Relaxed structures: amorphous SiO2/HfO2 with an oxide layer of 50% Ga and 50% Ho

Each slab has the added oxide between SiO2 below and HfO2 above. Learned potentials melted, quenched and relaxed it. DFT then relaxed only its middle, for up to 12 steps.

A slab (Ga4Hf24Ho4O108Si24), relaxed in r2SCAN:
164
Lattice="10.5 0 0 0 10.5 0 0 0 29" pbc="T T F"
O 3.771 7.743 5.291
O 9.585 5.311 5.395
O 9.465 2.635 5.518
O 9.933 0.17 5.569
O 1.26 6.575 5.568
O 5.697 9.625 5.572
O 1.648 9.165 5.669
O 7.476 1.032 5.932
O 9.752 8.157 5.948
Si 2.315 7.725 5.988
Si 10.224 6.617 6.133
O 6.062 6.858 6.063
Si 5.131 8.196 6.078
Si 9.016 1.282 6.286
O 4.958 1.707 6.269
Si 9.757 3.975 6.323
Si 0.182 9.459 6.285
Si 6.038 0.501 6.395
O 5.662 4.224 6.637
O 0.708 3.971 7.04
Si 4.71 3.021 7.207
O 3.136 3.356 7.235
Si 5.891 5.716 7.237
O 8.655 4.036 7.512
O 2.402 7.455 7.598
O 4.741 8.423 7.649
O 9.818 6.382 7.704
O 9.345 1.273 7.906
O 0.458 9.829 7.861
O 6.136 0.165 7.955
Si 1.774 3.389 8.105
O 4.539 5.926 8.128
O 7.151 5.95 8.226
Si 8.667 5.42 8.345
Si 3.788 7.325 8.405
O 1.317 1.88 8.536
Si 0.189 0.711 8.695
O 5.104 2.772 8.751
Si 5.25 1.099 9.067
O 3.717 0.535 9.3
O 2.027 4.128 9.504
O 9.098 5.268 9.896
O 3.382 7.703 9.901
O 0.822 0.218 10.18
Si 2.504 0.529 10.441
O 6.118 1.14 10.412
Si 2.679 3.597 10.911
O 8.653 0.269 11.094
O 2.525 1.978 11.137
O 4.194 3.99 11.139
Si 2.615 8.173 11.268
Si 8.643 5.572 11.42
O 2.918 9.809 11.433
Si 7.104 0.384 11.476
O 8.376 7.214 11.518
O 1.039 8.039 11.508
O 6.533 9.351 11.601
O 7.368 4.706 11.756
O 1.751 4.298 12.018
Ho 10.159 9.661 12.149
O 3.425 7.228 12.32
Ho 5.767 3.667 12.427
Si 7.295 8.128 12.353
O 9.826 5.158 12.482
O 6.136 7.083 12.739
O 6.758 1.379 12.755
Si 0.72 4.699 13.122
Si 4.634 6.894 13.288
O 0.082 0.794 13.472
O 8.193 8.853 13.512
O 4.689 5.368 13.892
O 0.681 3.307 14.229
O 1.345 5.707 14.209
Ga 6.862 1.85 14.503
O 8.017 3.286 14.543
O 4.478 8.02 14.45
O 5.324 2.906 14.584
Si 0.492 1.695 14.714
O 10.398 9.086 15.171
O 1.877 1.007 15.414
Ga 1.289 4.579 15.648
Hf 4.779 4.43 15.72
Ho 8.244 9.276 15.696
O 6.967 0.703 15.879
O 9.965 1.827 16.003
Si 4.623 7.893 16.026
Hf 8.446 4.187 16.141
Hf 1.452 9.557 16.058
O 2.881 3.891 16.19
O 10.17 5.021 16.356
O 6.196 8.161 16.381
O 6.7 5.194 16.452
O 4.107 6.373 16.493
O 3.328 8.742 16.58
O 8.607 7.767 17.249
Ho 3.009 1.645 17.551
O 5.045 2.989 17.56
O 1.005 0.211 17.658
O 4.824 0.316 17.666
O 8.157 2.871 17.739
O 1.119 8.182 17.683
O 8.39 0.079 17.831
Hf 6.556 1.244 17.855
O 1.145 2.809 17.931
Hf 6.849 6.924 18.017
Hf 9.977 1.566 18.073
Hf 2.867 7.006 18.174
Ga 10.04 6.983 18.174
O 8.681 5.681 18.526
O 4.843 7.735 18.5
O 1.023 5.87 18.558
O 3.309 5.228 19.053
O 6.309 5.275 19.241
O 2.921 0.088 19.331
Hf 4.823 3.949 19.348
Hf 4.691 9.578 19.32
Hf 1.451 4.097 19.361
Hf 8.066 4.081 19.434
Hf 1.129 9.536 19.399
O 6.507 0.057 19.53
Ga 8.294 9.552 19.559
O 10.018 0.272 19.728
O 7.051 8.061 19.686
O 6.513 2.714 19.81
O 3.08 2.802 19.77
O 9.951 3.116 19.75
O 10.001 8.11 19.772
O 2.793 8.088 19.857
O 1.275 3.999 21.475
O 4.781 3.998 21.468
O 8.28 3.999 21.471
O 1.28 9.249 21.485
O 4.782 9.25 21.485
O 8.284 9.252 21.486
O 1.28 1.472 21.672
O 4.78 1.47 21.671
O 8.28 1.471 21.679
O 1.282 6.723 21.672
O 4.781 6.724 21.668
O 8.281 6.726 21.673
Hf 3.03 2.588 21.955
Hf 6.53 2.586 21.957
Hf 10.029 2.589 21.961
Hf 3.032 7.841 21.966
Hf 6.531 7.841 21.965
Hf 10.031 7.842 21.967
Hf 1.28 0.006 23.067
Hf 4.779 0.005 23.068
Hf 8.28 0.003 23.072
Hf 1.28 5.252 23.059
Hf 4.78 5.251 23.053
Hf 8.278 5.25 23.057
O 3.031 3.959 23.424
O 6.529 3.957 23.426
O 10.027 3.959 23.432
O 3.03 9.211 23.439
O 6.532 9.209 23.441
O 10.033 9.211 23.442
O 3.03 1.155 23.489
O 6.527 1.152 23.493
O 10.031 1.154 23.493
O 3.032 6.399 23.486
O 6.528 6.398 23.486
O 10.03 6.399 23.487

A slab (Ga4Hf24Ho4O108Si24), relaxed in r2SCAN:
164
Lattice="10.5 0 0 0 10.5 0 0 0 29" pbc="T T F"
O 0.125 0.099 5.332
O 0.422 7.996 5.39
O 2.744 9.601 5.539
O 8.546 9.056 5.636
O 8.246 1.367 5.757
Si 1.164 9.407 5.798
O 7.656 3.997 5.941
O 8.871 6.288 5.9
Si 9.131 0.048 6.039
Si 9.46 7.758 6.12
O 4.395 0.877 6.489
O 6.388 6.367 6.476
O 4.925 8.612 6.554
Si 7.792 2.586 6.746
Si 7.702 5.45 6.675
Si 3.871 9.848 6.724
O 3.899 6.18 7.197
Si 5.206 7.167 7.237
O 3.931 3.467 7.3
O 6.352 2.299 7.4
O 1.158 9.436 7.41
Si 4.771 2.083 7.532
O 9.299 10.493 7.669
O 9.624 7.905 7.755
O 8.867 2.793 7.958
Si 3.706 4.853 8.132
Si 10.282 9.322 8.216
O 7.91 5.144 8.281
O 3.472 9.816 8.312
O 2.251 5.004 8.831
O 5.641 7.363 8.802
O 4.45 1.598 9.045
Si 8.786 3.986 9.069
O 10.289 4.511 9.316
O 4.791 5.002 9.363
Si 3.777 0.217 9.596
O 0.081 9.16 9.753
Si 1.241 4.473 10.01
Si 5.394 6.371 10.024
O 2.424 0.547 10.424
O 1.77 3.002 10.365
O 4.759 9.868 10.547
O 8.274 3.566 10.575
O 6.737 6.22 10.896
O 4.384 7.212 11.013
Si 9.989 9.258 11.21
Si 2.384 1.885 11.348
O 8.475 8.654 11.398
O 9.776 0.355 11.465
O 1.075 5.217 11.483
Si 4.556 8.706 11.649
O 3.942 2.111 11.74
O 6.596 2.181 12.004
Si 7.909 3.13 12.094
O 5.197 4.386 12.098
O 0.478 8.671 12.298
Si 5.162 2.838 12.435
O 5.986 8.8 12.462
O 3.286 8.974 12.579
O 1.579 1.772 12.7
Si 7.557 8.876 12.71
Hf 6.377 5.817 12.776
Si 9.401 0.703 12.972
O 9.015 2.276 12.965
Si 0.739 5.454 13.065
O 7.721 4.322 13.225
O 9.831 6.239 13.323
O 8.123 10.234 13.473
O 1.851 6.491 13.675
O 7.761 7.582 13.715
Hf 1.817 8.443 13.737
O 4.91 6.438 13.773
O 0.472 4.125 14.003
O 10.476 0.455 14.142
O 5.117 2.7 14.069
Ga 0.989 2.31 14.302
Si 9.139 7.085 14.536
O 10.052 8.327 15.027
Si 5.705 1.888 15.34
Ga 4.073 6.853 15.265
O 3.213 8.532 15.274
O 5.071 0.42 15.376
Ho 8.938 3.849 15.432
O 2.317 2.515 15.606
O 7.312 2.018 15.716
O 8.563 6.049 15.662
O 10.248 2.171 15.87
Ho 9.184 10.326 15.917
O 3.168 5.486 16.057
Ga 3.573 3.721 16.164
O 5.583 7.318 16.249
O 7.151 9.485 16.376
Hf 5.137 9.287 16.547
O 5.18 2.888 16.583
Hf 1.158 2.278 17.389
O 0.113 4.238 17.38
O 0.342 0.247 17.525
O 7.936 4.049 17.61
Ho 7.133 6.413 17.597
Ho 1.629 5.776 17.783
O 3.517 8.292 17.791
O 8.35 0.721 17.903
O 2.784 0.805 17.925
O 2.785 3.773 17.908
O 0.829 7.766 17.93
O 8.642 8.002 17.915
Hf 6.976 2.272 18.023
O 5.697 0.313 18.177
Hf 1.809 9.46 18.304
Ga 7.391 9.489 18.289
O 6.061 8.253 18.688
O 5.307 5.702 18.777
O 0.194 2.419 19.212
Hf 9.444 4.239 19.21
O 5.452 2.658 19.281
Hf 4.151 0.925 19.392
Hf 4.109 4.187 19.43
Hf 4.392 7.511 19.382
Hf 9.833 7.615 19.427
Hf 9.696 0.657 19.453
O 0.244 5.781 19.497
O 8.254 5.968 19.712
O 8.178 2.478 19.785
O 2.97 5.976 19.773
O 0.415 9.5 19.794
O 3.225 9.527 19.891
O 8.275 9.6 19.933
O 3.012 2.478 19.99
O 4.173 0.737 21.508
O 9.425 0.738 21.52
O 4.173 4.244 21.513
O 9.424 4.24 21.521
O 4.172 7.736 21.51
O 9.425 7.735 21.52
O 1.646 0.737 21.706
O 6.898 0.738 21.71
O 1.643 4.24 21.7
O 6.899 4.239 21.71
O 1.643 7.734 21.706
O 6.897 7.738 21.712
Hf 2.762 2.489 21.988
Hf 8.015 2.488 22
Hf 2.764 5.988 21.993
Hf 8.015 5.99 22.004
Hf 2.761 9.486 21.99
Hf 8.013 9.488 22.002
Hf 0.18 0.736 23.101
Hf 5.423 0.737 23.094
Hf 0.181 4.237 23.102
Hf 5.427 4.238 23.098
Hf 0.178 7.735 23.104
Hf 5.423 7.737 23.098
O 1.328 2.49 23.517
O 4.13 2.489 23.462
O 6.572 2.488 23.522
O 9.385 2.488 23.475
O 1.327 5.983 23.524
O 4.129 5.997 23.471
O 6.571 5.986 23.526
O 9.382 5.993 23.48
O 1.328 9.484 23.523
O 4.13 9.489 23.463
O 6.572 9.488 23.526
O 9.386 9.489 23.473

A slab (Ga4Hf24Ho4O108Si24), relaxed in r2SCAN:
164
Lattice="10.5 0 0 0 10.5 0 0 0 29" pbc="T T F"
O 7.008 1.477 5.447
O 7.602 4.289 5.48
O 7.91 9.407 5.533
O 3.692 1.853 5.648
O 3.615 4.779 5.748
O 8.846 6.849 5.706
O 2.352 7.379 5.823
O 5.194 10.15 5.851
O 0.074 8.82 6.056
O 2.514 9.981 6.15
Si 6.789 10.482 6.092
Si 7.038 2.917 6.217
Si 9.007 8.393 6.259
Si 3.836 0.393 6.402
Si 3.943 3.288 6.402
Si 7.943 5.652 6.353
Si 1.629 8.667 6.544
Si 2.973 6.073 6.571
O 6.534 6.389 6.665
O 5.534 3.272 6.758
O 1.665 5.462 7.322
O 8.116 2.613 7.383
O 2.869 3.189 7.632
O 4.109 6.675 7.577
O 8.678 5.124 7.717
O 6.96 10.434 7.713
O 0.127 3.354 7.936
O 8.649 8.45 7.857
O 3.984 0.674 8.007
Si 5.672 6.67 7.996
Si 1.584 4.051 8.1
Si 9.042 3.619 8.231
O 1.655 8.47 8.17
Si 7.398 9.168 8.633
O 6.181 8.06 8.692
O 5.913 5.393 8.964
Si 3.535 0.033 9.49
Si 1.219 8.962 9.637
O 2.007 4.365 9.656
O 8.814 3.577 9.825
O 3.868 9.014 9.85
O 1.872 10.461 9.764
O 10.152 9.016 10.011
O 7.775 9.814 10.065
O 5.527 3.253 10.334
Si 5.854 4.822 10.444
O 4.22 0.991 10.6
O 1.538 7.634 10.639
O 9.918 5.782 10.802
Si 2.913 4.553 10.974
O 4.351 5.464 10.97
Si 8.815 4.553 11.14
Si 9.016 9.495 11.064
O 7.245 5.115 11.235
Si 4.676 2.317 11.368
Si 0.7 6.473 11.494
Ho 3.762 7.783 11.569
O 3.289 3.172 11.682
O 5.799 8.04 11.689
O 2.001 5.541 11.869
O 9.767 0.075 12.001
O 8.398 8.434 12.149
O 9.312 3.822 12.461
O 5.546 2.196 12.683
Si 6.849 8.583 12.735
O 0.318 7.014 12.967
O 2.147 9.381 13.018
O 6.67 10.081 13.307
Hf 0.461 10.265 13.518
O 1.039 1.602 13.764
O 3.875 7.946 13.816
Ga 5.674 0.948 13.965
O 3.859 0.449 14.077
O 6.809 7.578 14.056
Ho 9.995 3.308 14.387
Si 3.28 9.415 14.388
O 1.44 5.038 14.54
Si 0.4 6.302 14.454
O 9.455 5.615 14.801
Ga 2.436 1.494 15.056
O 8.718 1.691 15.057
Ga 5.237 7.42 15.092
O 9.617 9.737 15.139
O 0.583 7.536 15.446
O 2.014 10.043 15.417
Ho 8.492 7.503 15.507
O 3.636 2.801 15.585
O 6.035 1.559 15.659
O 4.553 9.111 15.735
Si 8.536 0.322 15.849
O 4.37 5.909 15.796
Hf 2.862 4.605 15.919
O 1.076 2.494 16.139
O 7.341 9.769 16.238
O 6.693 6.891 16.509
Ho 0.568 9.25 16.95
Hf 5.298 2.392 17.218
O 9.264 0.587 17.383
Hf 5.576 9.69 17.415
O 1.681 5.036 17.487
O 4.1 0.689 17.559
O 9.581 3.937 17.626
O 4.124 4.186 17.635
O 9.516 7.52 17.598
Hf 5.574 5.807 17.78
Hf 0.189 2.23 17.866
O 6.662 3.883 17.858
O 4.777 7.767 17.995
O 1.67 7.878 18.116
O 1.28 0.393 18.237
O 6.503 1.063 18.308
Ga 0.564 6.306 18.38
O 6.998 9.151 18.905
Hf 8.291 4.244 19.038
O 7.117 6.038 19.113
Hf 8.15 0.431 19.213
Hf 2.954 0.861 19.219
O 1.62 2.681 19.194
Hf 8.308 7.674 19.21
Hf 2.832 4.299 19.252
Hf 3.226 7.611 19.271
O 9.142 2.293 19.582
O 4.359 5.846 19.631
O 9.606 5.888 19.63
O 4.162 2.481 19.665
O 9.448 9.397 19.717
O 3.888 9.532 19.687
O 1.823 5.981 19.78
O 3.038 0.678 21.337
O 8.287 0.661 21.336
O 3.038 4.172 21.33
O 8.288 4.162 21.331
O 3.037 7.68 21.334
O 8.288 7.664 21.334
O 0.317 0.671 21.532
O 5.567 0.669 21.53
O 0.317 4.169 21.532
O 5.567 4.169 21.526
O 0.315 7.674 21.534
O 5.567 7.672 21.528
Hf 4.452 2.42 21.815
Hf 9.703 2.418 21.818
Hf 4.455 5.921 21.812
Hf 9.705 5.918 21.817
Hf 4.45 9.421 21.819
Hf 9.701 9.421 21.821
Hf 1.788 0.674 22.924
Hf 7.037 0.664 22.921
Hf 1.792 4.171 22.919
Hf 7.04 4.164 22.916
Hf 1.79 7.674 22.921
Hf 7.038 7.664 22.919
O 0.642 2.423 23.348
O 3.085 2.427 23.292
O 5.891 2.417 23.343
O 8.332 2.413 23.289
O 0.647 5.923 23.343
O 3.088 5.924 23.285
O 5.894 5.918 23.34
O 8.337 5.908 23.289
O 0.64 9.426 23.35
O 3.083 9.425 23.294
O 5.89 9.417 23.347
O 8.332 9.409 23.295

A slab (Ga4Hf24Ho4O108Si24), relaxed in r2SCAN:
164
Lattice="10.5 0 0 0 10.5 0 0 0 29" pbc="T T F"
O 0.666 5.363 5.226
O 9.705 2.914 5.307
O 2.442 7.147 5.595
O 10.183 0.298 5.734
O 4.953 0.424 5.666
O 7.594 1.298 5.745
O 0.193 8.203 5.832
O 2.316 9.972 5.832
Si 10.303 4.247 6.041
Si 0.956 6.766 6.049
Si 9.18 1.547 6.084
O 4.221 5.457 6.074
O 5.508 2.968 6.201
Si 6.073 1.426 6.348
O 6.653 5.391 6.339
O 4.506 8.368 6.294
Si 0.749 9.684 6.298
Si 3.874 9.891 6.369
O 9.153 5.271 6.5
Si 3.725 6.947 6.531
Si 5.353 4.503 6.718
Si 7.882 5.614 7.344
O 0.578 3.699 7.362
O 0.909 6.389 7.648
O 9.308 1.839 7.682
O 6.154 0.969 7.914
O 0.769 9.697 7.931
O 3.804 10.355 7.933
O 7.91 7.113 7.995
O 3.369 6.848 8.127
O 5.13 4.514 8.339
Si 10.492 2.656 8.458
O 7.689 4.542 8.565
O 5.919 8.886 8.743
O 1.204 1.643 8.836
Si 2.011 6.292 8.834
Si 4.909 0.551 8.883
Si 7.011 7.873 9.121
Si 0.902 0.08 9.262
O 4.488 2.087 9.349
O 2.206 4.809 9.43
Si 6.288 4.904 9.402
O 10.058 3.284 9.912
O 6.327 6.465 9.966
O 8.215 8.438 10.046
O 1.595 7.27 10.065
O 10.048 10.391 10.113
O 2.023 9.937 10.256
O 5.023 0.031 10.424
O 5.714 4.117 10.705
Si 4.707 2.781 10.762
Si 2.212 8.485 10.926
Si 8.858 9.633 10.888
Si 2.449 4.502 10.987
O 3.842 8.33 11.125
O 3.184 3.117 11.241
O 7.849 0.247 11.444
Si 10.154 3.583 11.508
Si 4.708 9.65 11.68
O 0.99 4.6 11.754
O 3.304 5.614 11.778
O 5.381 2.042 12.007
O 8.867 4.445 11.959
Ho 5.248 6.682 12.158
O 9.165 8.8 12.301
O 5.956 8.829 12.372
O 10.453 2.381 12.529
O 1.639 8.308 12.462
O 3.833 10.284 12.906
Ga 7.41 9.841 12.984
O 7.013 6.017 13.066
Si 7.959 4.767 13.286
Ho 1.88 6.217 13.357
Si 5.972 2.296 13.465
O 7.044 3.479 13.623
O 6.777 0.925 13.819
O 3.666 7.258 13.85
Ga 2.908 8.942 13.785
Ga 9.841 8.816 14.018
O 0.468 10.222 14.084
Hf 0.288 1.615 14.348
O 9.008 4.944 14.542
O 4.85 2.397 14.6
O 0.003 7.139 14.567
O 8.23 9.47 14.71
O 1.204 4.95 15.041
O 9.128 1.762 15.334
O 1.977 2.074 15.321
Si 10.239 5.672 15.31
O 2.688 9.695 15.383
Hf 3.725 0.942 15.487
Hf 7.482 0.722 15.695
O 5.52 10.379 15.941
O 10.036 5.447 16.898
Ho 1.908 3.855 17.069
O 3.463 0.526 17.38
O 7.207 2.466 17.399
O 0.031 0.053 17.483
O 3.976 3.115 17.461
O 0.109 7.954 17.519
O 3.864 8.112 17.532
O 7.489 10.403 17.491
O 0.091 2.869 17.617
O 7.051 4.972 17.581
O 7.216 7.942 17.595
Ho 1.93 9.373 17.581
Hf 5.567 9.252 17.69
Hf 8.833 3.926 17.841
Ga 5.557 3.91 18.047
Hf 9.063 9.228 18.054
O 2.005 5.652 18.366
O 5.139 5.506 18.972
Hf 7.098 6.528 19.012
Hf 0.228 6.604 18.96
O 5.448 0.207 19.064
Hf 7.23 1.273 19.123
Hf 0.257 1.372 19.051
Hf 3.63 1.595 19.057
Hf 3.629 6.824 19.061
O 8.991 5.425 19.2
O 1.953 0.285 19.301
O 1.995 2.807 19.424
O 8.981 0.175 19.488
O 5.551 2.721 19.527
O 8.818 2.735 19.499
O 1.891 7.94 19.521
O 5.483 7.968 19.528
O 8.965 7.91 19.553
O 0.189 1.572 21.183
O 3.692 1.569 21.178
O 7.19 1.573 21.178
O 0.198 6.822 21.165
O 3.692 6.821 21.176
O 7.191 6.823 21.169
O 0.197 4.097 21.367
O 3.695 4.097 21.368
O 7.195 4.1 21.366
O 3.696 9.348 21.375
O 0.195 9.352 21.362
O 7.193 9.35 21.369
Hf 8.944 8.238 21.648
Hf 1.945 2.981 21.662
Hf 5.445 2.983 21.657
Hf 8.944 2.985 21.663
Hf 1.944 8.234 21.654
Hf 5.445 8.235 21.659
Hf 0.194 0.317 22.763
Hf 3.695 0.32 22.764
Hf 7.195 0.322 22.762
Hf 0.197 5.574 22.751
Hf 3.696 5.568 22.759
Hf 7.196 5.573 22.754
O 1.944 1.614 23.138
O 5.442 1.614 23.133
O 8.938 1.617 23.14
O 1.939 6.866 23.129
O 5.448 6.863 23.131
O 8.946 6.868 23.119
O 1.947 4.423 23.183
O 5.446 4.421 23.182
O 8.946 4.428 23.181
O 1.941 9.671 23.182
O 5.447 9.672 23.19
O 8.947 9.673 23.179

A slab (Ga4Hf24Ho4O108Si24), relaxed in r2SCAN:
164
Lattice="10.5 0 0 0 10.5 0 0 0 29" pbc="T T F"
O 6.724 8.22 5.148
O 9.567 7.525 5.169
O 1.742 6.793 5.625
O 4.538 7.1 5.669
Si 8.147 7.855 5.937
Si 0.199 6.823 6.147
Si 5.357 8.448 6.086
O 7.968 3.675 6.318
O 10.166 5.298 6.397
Si 3.17 6.574 6.397
O 4.016 9.436 6.428
O 6.979 1.038 6.61
O 5.403 3.307 6.598
O 3.407 5.007 6.649
O 8.493 9.266 6.719
O 7.877 6.436 6.782
Si 6.842 2.643 6.946
Si 8.683 5.002 7.003
O 6.141 8.973 7.443
Si 7.304 10.127 7.431
O 0.11 7.643 7.549
Si 4.506 4.257 7.564
O 3.148 7.397 7.802
Si 3.329 9.028 7.877
O 1.824 9.548 8.126
O 5.345 5.358 8.478
O 6.963 2.756 8.556
O 3.683 3.305 8.576
O 8.854 4.557 8.577
Si 0.592 8.653 8.713
O 7.638 0.006 8.957
O 9.391 1.949 9.203
O 4.172 9.455 9.192
O 10.077 9.801 9.197
Si 8.334 3.196 9.34
Si 9.053 0.425 9.65
Si 5.386 5.712 10.035
O 0.905 7.724 9.977
O 4.756 7.15 10.191
Si 3.556 3.447 10.254
Si 4.433 8.665 10.55
O 6.839 5.771 10.648
O 2.13 4.008 10.817
O 4.609 4.546 10.79
O 8.945 7.037 10.752
O 8.022 3.317 10.922
O 3.983 2.118 11.087
Si 10.449 7.37 11.219
O 9.07 0.381 11.255
O 3.089 8.518 11.447
O 5.658 9.236 11.464
Si 7.821 6.404 11.724
O 10.397 3.625 11.865
O 0.593 6.09 11.919
Si 1.195 4.588 12.025
O 10.248 8.614 12.212
Si 8.84 3.709 12.28
Si 9.614 10.062 12.539
O 2.977 6.034 12.608
Si 4.301 1.77 12.659
O 8.411 5.238 12.661
O 7.163 7.495 12.736
O 3.792 0.255 12.83
Si 3.115 7.609 12.773
Si 5.971 8.569 12.918
O 5.859 1.847 13.199
O 0.354 0.272 13.315
O 4.657 7.688 13.413
O 8.624 2.836 13.605
O 1.582 4.284 13.633
O 8.399 10.035 13.565
O 3.583 2.758 13.745
O 2.186 8.432 13.839
Ga 7.01 0.604 13.996
Ga 3.239 5.144 14.209
O 5.991 9.54 14.206
Ga 3.323 9.969 14.329
O 4.949 5.093 14.814
Si 0.552 0.159 14.924
O 2.113 0.716 15.039
Hf 1.594 2.794 15.058
Ho 5.401 3.057 15.36
O 10.344 1.462 15.548
O 7.172 1.529 15.556
Hf 8.697 2.857 15.639
O 2.909 6.427 15.612
Ho 5.05 7.112 15.805
Ga 1.926 8.003 15.799
O 0.394 9.288 15.763
O 3.638 9.01 15.852
O 0.133 3.885 16.045
O 7.254 4.2 15.964
O 3.015 3.338 16.175
O 5.423 3.149 17.636
O 1.662 8.171 17.646
O 5.585 8.337 17.628
O 5.398 5.81 17.685
O 8.737 3.088 17.753
O 8.765 8.408 17.845
O 1.698 0.362 17.895
O 5.457 0.43 17.913
O 8.818 0.383 17.9
Ho 3.611 4.494 17.934
O 8.783 5.665 17.898
Hf 10.416 4.483 18.044
O 1.66 5.472 17.959
Ho 3.624 9.662 18.01
Hf 7.055 4.378 18.079
Hf 0.015 9.56 18.123
Hf 7.111 9.631 18.283
O 3.408 2.812 19.239
O 0.261 2.868 19.213
Hf 5.287 1.813 19.332
Hf 8.821 1.745 19.374
Hf 1.819 6.929 19.384
Hf 5.333 7.04 19.39
Hf 8.802 7.045 19.408
O 3.568 8.085 19.448
Hf 1.839 1.576 19.469
O 7.054 2.919 19.571
O 0.102 8.165 19.603
O 7.041 8.216 19.732
O 3.613 5.645 19.847
O 7.014 5.653 19.797
O 0.005 0.357 19.862
O 3.59 0.4 19.89
O 7.121 0.411 19.876
O 10.48 5.637 19.863
O 1.803 1.543 21.524
O 5.314 1.545 21.521
O 8.808 1.55 21.522
O 1.811 6.793 21.517
O 5.306 6.795 21.519
O 8.806 6.798 21.516
O 1.808 4.263 21.713
O 5.307 4.266 21.709
O 8.807 4.271 21.717
O 1.806 9.516 21.714
O 5.307 9.517 21.718
O 8.806 9.521 21.713
Hf 0.056 0.136 22.006
Hf 3.556 0.13 22.005
Hf 7.057 0.136 22.006
Hf 0.059 5.382 21.999
Hf 3.557 5.382 22
Hf 7.056 5.384 21.999
Hf 1.806 2.797 23.107
Hf 5.308 2.798 23.104
Hf 8.807 2.798 23.108
Hf 1.806 8.043 23.102
Hf 5.306 8.045 23.105
Hf 8.806 8.048 23.101
O 0.054 1.502 23.482
O 3.559 1.501 23.474
O 7.061 1.503 23.482
O 0.058 3.945 23.531
O 3.558 3.943 23.53
O 7.055 3.946 23.528
O 3.557 6.749 23.475
O 0.059 6.752 23.471
O 7.056 6.752 23.474
O 0.055 9.193 23.53
O 3.553 9.192 23.533
O 7.057 9.194 23.531

A slab (Ga4Hf24Ho4O108Si24), relaxed in r2SCAN:
164
Lattice="10.5 0 0 0 10.5 0 0 0 29" pbc="T T F"
O 8.241 4.316 5.218
O 0.232 5.026 5.337
O 5.349 4.508 5.35
O 10.277 2.437 5.739
O 2.716 5.594 5.751
O 0.695 7.567 5.807
Si 9.689 3.949 5.923
Si 6.854 4.629 6.032
O 0.072 10.287 5.986
O 8.18 1.117 6.18
Si 1.188 6.043 6.155
O 2.595 9.152 6.166
Si 3.985 4.705 6.276
O 5.634 1.477 6.399
Si 9.772 1.103 6.538
O 3.477 3.138 6.514
O 6.851 6.189 6.542
Si 0.996 9.025 6.474
O 5.046 8.304 6.979
Si 7.044 1.832 7.094
Si 4.295 1.884 7.212
O 6.988 3.467 7.184
Si 3.743 9.258 7.316
O 3.729 0.395 7.529
O 4.532 5.652 7.526
Si 5.669 6.847 7.482
O 9.613 4.097 7.551
O 0.929 5.877 7.766
O 0.747 9.041 8.085
O 9.845 1.242 8.189
O 7.288 1.22 8.59
O 4.702 2.615 8.596
Si 10.188 5.199 8.589
O 3.22 8.6 8.709
O 8.946 6.193 8.873
O 6.398 7.083 8.907
Si 8.698 1.339 9.389
Si 1.745 8.834 9.365
Si 7.7 6.674 9.799
O 0.41 4.551 9.892
O 8.396 2.795 10.146
O 1.075 7.596 10.144
Si 4.378 2.59 10.161
O 8.881 0.072 10.37
O 3.032 3.518 10.439
O 2.041 9.988 10.47
O 7.343 5.308 10.621
O 0.733 2.068 10.711
Si 1.395 3.593 10.723
O 8.073 7.984 10.671
O 4.086 1.152 10.831
O 5.684 3.3 10.798
Si 7.277 3.713 10.912
Si 8.366 9.422 11.426
O 2.278 5.752 11.518
Si 3.071 0.091 11.583
Si 1.23 6.915 11.6
O 7.105 9.954 12.235
Si 0.857 1.915 12.378
O 1.335 3.556 12.399
O 10.286 6.637 12.364
O 4.011 9.58 12.423
O 7.57 3.522 12.48
O 9.598 9.172 12.483
O 2.149 0.945 12.65
O 1.583 8.103 12.74
Ho 3.3 4.581 12.95
Si 10.469 8.048 13.249
O 10.135 1.664 13.317
O 5.14 3.282 13.672
Ga 3.793 8.245 13.705
O 4.047 6.39 13.839
Si 6.799 3.45 13.88
Ho 6.259 10.424 14.06
O 7.205 2.1 14.633
O 2.788 3.402 14.695
O 7.11 4.842 14.66
O 5.428 8.51 14.688
O 10.232 8.029 14.834
O 2.663 8.949 14.96
Si 4.231 2.879 15.09
O 8.084 10.232 15.221
O 4.299 1.237 15.318
Ho 9.296 1.671 15.259
Ho 5.612 6.409 15.417
Ga 8.734 8.65 15.741
O 7.757 7.108 15.766
O 0.76 0.647 15.994
Ga 8.414 5.36 16.014
Hf 2.666 10.473 15.968
O 4.939 3.946 16.102
O 9.706 4.031 16.067
O 7.142 5.176 17.437
O 3.911 9.899 17.519
O 9.24 1.791 17.559
O 1.62 5.969 17.567
O 4.673 6.255 17.623
O 9.369 9.075 17.551
O 9.565 6.037 17.727
O 1.477 9.348 17.704
O 6.677 2.219 17.75
O 1.302 2.476 17.84
Hf 0.383 4.296 17.781
O 6.464 9.209 17.879
Hf 0.337 0.641 18.019
O 4.168 2.249 17.976
Hf 5.605 3.905 18.018
Hf 0.402 7.611 18.113
Hf 5.519 0.574 18.163
Ga 5.647 7.64 18.41
Hf 3.044 5.95 19.149
Hf 8.171 2.202 19.213
Hf 8.194 5.611 19.233
Hf 2.766 2.517 19.321
Hf 8.161 9.231 19.254
Hf 2.913 9.436 19.288
O 9.635 3.996 19.45
O 1.832 4.326 19.425
O 7.161 7.349 19.42
O 7.085 0.491 19.526
O 1.834 0.66 19.493
O 1.86 7.604 19.522
O 7.055 3.964 19.613
O 4.334 4.245 19.625
O 9.6 0.443 19.703
O 9.681 7.676 19.734
O 4.341 7.756 19.703
O 4.416 0.412 19.8
O 3.232 2.331 21.371
O 8.481 2.325 21.371
O 3.231 5.826 21.37
O 8.48 5.829 21.37
O 3.23 9.325 21.369
O 8.48 9.327 21.372
O 0.511 2.326 21.567
O 5.76 2.326 21.569
O 0.509 5.822 21.567
O 5.76 5.828 21.566
O 0.507 9.325 21.567
O 5.761 9.327 21.567
Hf 4.648 0.576 21.851
Hf 9.896 0.576 21.853
Hf 4.646 4.077 21.854
Hf 9.896 4.074 21.854
Hf 4.646 7.577 21.853
Hf 9.895 7.573 21.853
Hf 1.984 2.325 22.957
Hf 7.233 2.326 22.957
Hf 1.983 5.823 22.957
Hf 7.232 5.827 22.956
Hf 1.982 9.324 22.954
Hf 7.234 9.326 22.958
O 3.28 0.578 23.322
O 8.53 0.579 23.329
O 3.28 4.079 23.329
O 8.527 4.077 23.326
O 3.281 7.576 23.328
O 8.531 7.576 23.329
O 0.839 0.576 23.38
O 6.088 0.576 23.382
O 0.837 4.074 23.383
O 6.086 4.078 23.381
O 0.839 7.574 23.377
O 6.089 7.579 23.38
